Relaxed structures: Fm-3m MgS(100) on C2/c LuNbO4(110)

7 cells of MgS(100) on 3 of LuNbO4(110), with [001] along [001]; the film is strained by −0.8% and −4.0% in the plane and +1.7% along its normal. The learned potential PET-MAD placed the film on the substrate, for up to three pairs of terminations. DFT then relaxed up to 6 Å on each side of the interface, with the rest of the substrate held and the rest of the film rigid, and the same atoms of each slab alone.

The interface (24 Lu, 49 Mg, 24 Nb, 96 O and 49 S atoms), relaxed in r2SCAN+rVV10:
242
Lattice="5.0189 0 0 -1.9904 17.8264 0 0 0 50.4" pbc="T T F"
O 1.522 5.854 7.12
O -0.815 11.796 7.12
O 1.868 17.738 7.12
O 0.983 2.188 7.737
Lu 0.125 4.217 7.653
O 3.666 8.131 7.737
Lu 2.808 10.159 7.653
O 1.329 14.073 7.737
Lu 0.471 16.102 7.653
O 3.564 2.716 8.055
O 1.228 8.658 8.055
O -1.109 14.6 8.055
Nb 4.792 0.863 8.385
Nb 2.455 6.805 8.385
Nb 0.119 12.747 8.385
O 3.802 5.486 8.739
O 1.466 11.428 8.739
O -0.87 17.371 8.739
O 1.181 4.271 9.411
O 3.864 10.213 9.411
O 1.527 16.155 9.411
Nb 2.381 2.808 9.542
Nb 0.045 8.75 9.542
Nb 2.727 14.692 9.542
O 3.664 0.99 9.981
O 1.328 6.932 9.981
O -1.008 12.874 9.981
O 1.192 1.604 10.431
O 3.875 7.546 10.431
O 1.538 13.488 10.431
O 3.528 3.544 10.809
Lu -0.22 5.479 10.825
O 1.192 9.486 10.809
Lu 2.462 11.421 10.825
O -1.145 15.428 10.809
Lu 0.126 17.363 10.825
Lu 4.652 1.994 12.004
O 0.883 3.907 12.02
Lu 2.316 7.936 12.004
O 3.565 9.849 12.02
Lu -0.021 13.878 12.004
O 1.229 15.791 12.02
O 3.267 5.833 12.438
O 0.93 11.775 12.438
O -1.406 17.718 12.438
O 3.094 0.505 12.733
O 0.757 6.447 12.733
O 3.44 12.389 12.733
Nb 2.12 4.52 13.239
Nb -0.217 10.462 13.239
Nb 2.466 16.404 13.239
O 3.331 3.146 13.541
O 0.995 9.088 13.541
O -1.342 15.03 13.541
O 0.736 2.074 13.957
O 3.418 8.016 13.957
O 1.082 13.958 13.957
Nb 1.947 0.7 14.259
Nb -0.39 6.642 14.259
Nb 2.293 12.584 14.259
O 0.973 4.714 14.765
O 3.655 10.656 14.765
O 1.319 16.598 14.765
O 3.482 5.328 15.06
O 1.146 11.27 15.06
O -1.19 17.212 15.06
O 3.158 1.321 15.522
Lu 4.456 3.226 15.474
O 0.822 7.264 15.522
Lu 2.12 9.168 15.474
O 3.504 13.206 15.522
Lu -0.217 15.11 15.474
O 0.562 1.666 16.619
O 3.245 7.608 16.619
O 0.909 13.55 16.619
Lu 1.947 5.703 16.666
Lu -0.39 11.645 16.666
Lu 2.293 17.587 16.666
O 2.921 3.601 17.08
O 0.584 9.543 17.08
O 3.267 15.485 17.08
O 0.411 4.215 17.375
O 3.094 10.157 17.375
O 0.757 16.099 17.375
Nb 1.774 2.287 17.881
Nb -0.563 8.23 17.881
Nb 2.12 14.172 17.881
O 2.985 0.913 18.183
O 0.649 6.855 18.183
O 3.331 12.797 18.183
O 3.072 5.784 18.599
O 0.736 11.726 18.599
O -1.601 17.668 18.599
Nb 4.283 4.409 18.901
Nb 1.947 10.351 18.901
Nb -0.39 16.294 18.901
O 0.627 2.482 19.407
O 3.309 8.424 19.407
O 0.973 14.366 19.407
O 3.128 3.111 19.707
O 0.801 9.027 19.715
O -1.52 14.963 19.682
Lu 4.107 0.999 20.097
Lu 1.725 6.957 20.126
O 3.183 10.951 20.138
Lu -0.543 12.853 20.115
O 0.853 16.93 20.107
O 0.466 5.039 20.168
Lu 1.97 15.336 21.246
O -1.773 17.258 21.205
Lu 1.582 3.469 21.317
O 2.842 5.383 21.281
O 0.565 11.271 21.318
Lu -0.723 9.408 21.353
O 2.94 13.261 21.65
O 2.565 1.423 21.689
O 0.199 7.327 21.776
O 0.038 2.034 22.008
O 0.472 13.839 21.994
O 2.731 7.947 22.175
Nb 1.403 0.101 22.474
Nb 3.975 6.089 22.544
Nb 1.775 12.028 22.546
O 0.601 16.493 22.639
O 0.216 4.706 22.841
O 2.946 10.559 22.785
O 2.999 15.375 23.251
O 2.601 3.468 23.412
O 0.303 9.392 23.448
Nb -0.681 14.033 23.539
Nb 3.899 2.054 23.562
Nb 1.653 8.131 23.801
O 0.166 0.261 23.88
O 0.57 12.178 24.015
O 2.84 6.201 24.05
O 2.748 0.718 24.25
O 3.132 12.735 24.237
Lu 1.737 16.58 24.439
Lu 1.272 4.696 24.602
Lu -0.968 10.783 24.59
O 0.503 6.848 24.713
O 0.291 14.946 24.769
O -0.043 2.791 24.898
O 2.621 9.076 25.076
Mg 0.091 7.062 26.718
Mg 0.038 2.025 26.765
S 2.849 17.088 26.997
S 0.133 9.643 27.054
Mg 2.617 9.352 27.191
S 2.533 1.941 27.335
S 0.206 4.554 27.28
S 2.858 12.056 27.28
S 2.659 6.878 27.367
Mg 0.367 12.161 27.595
Mg 2.889 14.573 27.575
S 0.375 14.661 27.623
Mg 0.358 17.227 27.614
Mg 2.715 4.429 27.748
S 2.715 9.534 29.935
S 0.014 1.903 30.016
Mg 2.523 1.919 29.991
Mg 2.672 7.012 29.964
Mg 0.203 9.468 30.036
Mg 2.833 12.038 29.996
S 2.635 4.442 30.147
Mg 0.133 4.476 30.075
S 0.162 6.99 30.077
S 0.318 12.034 30.085
Mg 0.381 14.616 30.11
S 2.891 14.649 30.106
S 0.432 17.203 30.074
Mg 2.938 17.232 30.137
Mg 0.012 1.897 32.698
S 2.521 1.897 32.698
S 0.086 4.444 32.698
Mg 2.596 4.444 32.698
Mg 0.16 6.991 32.698
S 2.67 6.991 32.698
S 0.234 9.537 32.698
Mg 2.744 9.537 32.698
Mg 0.309 12.084 32.698
S 2.818 12.084 32.698
S 0.383 14.63 32.698
Mg 2.892 14.63 32.698
Mg 0.457 17.177 32.698
S 2.966 17.177 32.698
S 0.012 1.897 35.331
Mg 2.521 1.897 35.331
Mg 0.086 4.444 35.331
S 2.596 4.444 35.331
S 0.16 6.991 35.331
Mg 2.67 6.991 35.331
Mg 0.234 9.537 35.331
S 2.744 9.537 35.331
S 0.309 12.084 35.331
Mg 2.818 12.084 35.331
Mg 0.383 14.63 35.331
S 2.892 14.63 35.331
S 0.457 17.177 35.331
Mg 2.966 17.177 35.331
Mg 0.012 1.897 37.965
S 2.521 1.897 37.965
S 0.086 4.444 37.965
Mg 2.596 4.444 37.965
Mg 0.16 6.991 37.965
S 2.67 6.991 37.965
S 0.234 9.537 37.965
Mg 2.744 9.537 37.965
Mg 0.309 12.084 37.965
S 2.818 12.084 37.965
S 0.383 14.63 37.965
Mg 2.892 14.63 37.965
Mg 0.457 17.177 37.965
S 2.966 17.177 37.965
S 0.012 1.895 40.564
S 2.595 4.441 40.564
S 0.16 6.988 40.564
S 2.744 9.535 40.564
S 0.308 12.081 40.564
S 2.892 14.628 40.564
S 0.457 17.174 40.564
Mg 2.521 1.896 40.653
Mg 0.085 4.442 40.653
Mg 2.669 6.989 40.653
Mg 0.234 9.536 40.653
Mg 2.817 12.082 40.653
Mg 0.382 14.629 40.653
Mg 2.966 17.176 40.653
Mg 0.011 1.896 43.099
Mg 2.594 4.442 43.099
Mg 0.159 6.989 43.099
Mg 2.743 9.536 43.099
Mg 0.307 12.082 43.099
Mg 2.891 14.629 43.099
Mg 0.456 17.175 43.099
S 2.521 1.894 43.295
S 0.086 4.441 43.295
S 2.67 6.987 43.295
S 0.234 9.534 43.295
S 2.818 12.081 43.295
S 0.383 14.627 43.295
S 2.966 17.174 43.295

The strained slab of Fm-3m MgS(100) alone (49 Mg and 49 S atoms), relaxed in r2SCAN+rVV10:
98
Lattice="5.0189 0 0 -1.9904 17.8264 0 0 0 30.24" pbc="T T F"
S 2.53 1.901 7.146
S 0.094 4.448 7.146
S 2.679 6.994 7.146
S 0.243 9.541 7.146
S 2.827 12.088 7.146
S 0.391 14.634 7.146
S 2.975 17.181 7.146
Mg 0.02 1.901 7.344
Mg 2.604 4.448 7.344
Mg 0.169 6.995 7.344
Mg 2.752 9.541 7.344
Mg 0.317 12.088 7.344
Mg 2.901 14.635 7.344
Mg 0.465 17.181 7.344
Mg 2.53 1.902 9.806
Mg 0.095 4.448 9.806
Mg 2.679 6.995 9.805
Mg 0.243 9.542 9.806
Mg 2.827 12.088 9.805
Mg 0.392 14.635 9.806
Mg 2.975 17.182 9.806
S 0.021 1.902 9.873
S 2.604 4.449 9.873
S 0.169 6.995 9.873
S 2.753 9.542 9.873
S 0.317 12.088 9.873
S 2.901 14.635 9.873
S 0.466 17.182 9.873
Mg 0.021 1.903 12.487
S 2.531 1.903 12.487
S 0.095 4.45 12.487
Mg 2.605 4.45 12.487
Mg 0.169 6.996 12.487
S 2.679 6.996 12.487
S 0.244 9.543 12.487
Mg 2.753 9.543 12.487
Mg 0.318 12.089 12.487
S 2.827 12.089 12.487
S 0.392 14.636 12.487
Mg 2.901 14.636 12.487
Mg 0.466 17.183 12.487
S 2.975 17.183 12.487
S 0.021 1.903 15.121
Mg 2.531 1.903 15.121
Mg 0.095 4.45 15.121
S 2.605 4.45 15.121
S 0.169 6.996 15.121
Mg 2.679 6.996 15.121
Mg 0.244 9.543 15.121
S 2.753 9.543 15.121
S 0.318 12.089 15.121
Mg 2.827 12.089 15.121
Mg 0.392 14.636 15.121
S 2.901 14.636 15.121
S 0.466 17.183 15.121
Mg 2.975 17.183 15.121
Mg 0.021 1.903 17.754
S 2.531 1.903 17.754
S 0.095 4.45 17.754
Mg 2.605 4.45 17.754
Mg 0.169 6.996 17.754
S 2.679 6.996 17.754
S 0.244 9.543 17.754
Mg 2.753 9.543 17.754
Mg 0.318 12.089 17.754
S 2.827 12.089 17.754
S 0.392 14.636 17.754
Mg 2.901 14.636 17.754
Mg 0.466 17.183 17.754
S 2.975 17.183 17.754
S 0.021 1.9 20.353
Mg 2.53 1.901 20.442
Mg 0.095 4.448 20.442
S 2.604 4.447 20.353
S 0.169 6.994 20.353
Mg 2.678 6.995 20.442
Mg 0.243 9.541 20.442
S 2.753 9.54 20.353
S 0.318 12.087 20.353
Mg 2.826 12.088 20.442
Mg 0.391 14.635 20.442
S 2.901 14.633 20.353
S 0.466 17.18 20.353
Mg 2.975 17.181 20.442
Mg 0.02 1.901 22.888
Mg 2.603 4.448 22.888
Mg 0.168 6.995 22.888
Mg 2.752 9.541 22.888
Mg 0.316 12.088 22.888
Mg 2.9 14.634 22.888
Mg 0.465 17.181 22.888
S 2.531 1.9 23.084
S 0.095 4.446 23.084
S 2.679 6.993 23.084
S 0.244 9.54 23.084
S 2.827 12.086 23.084
S 0.392 14.633 23.084
S 2.975 17.179 23.084
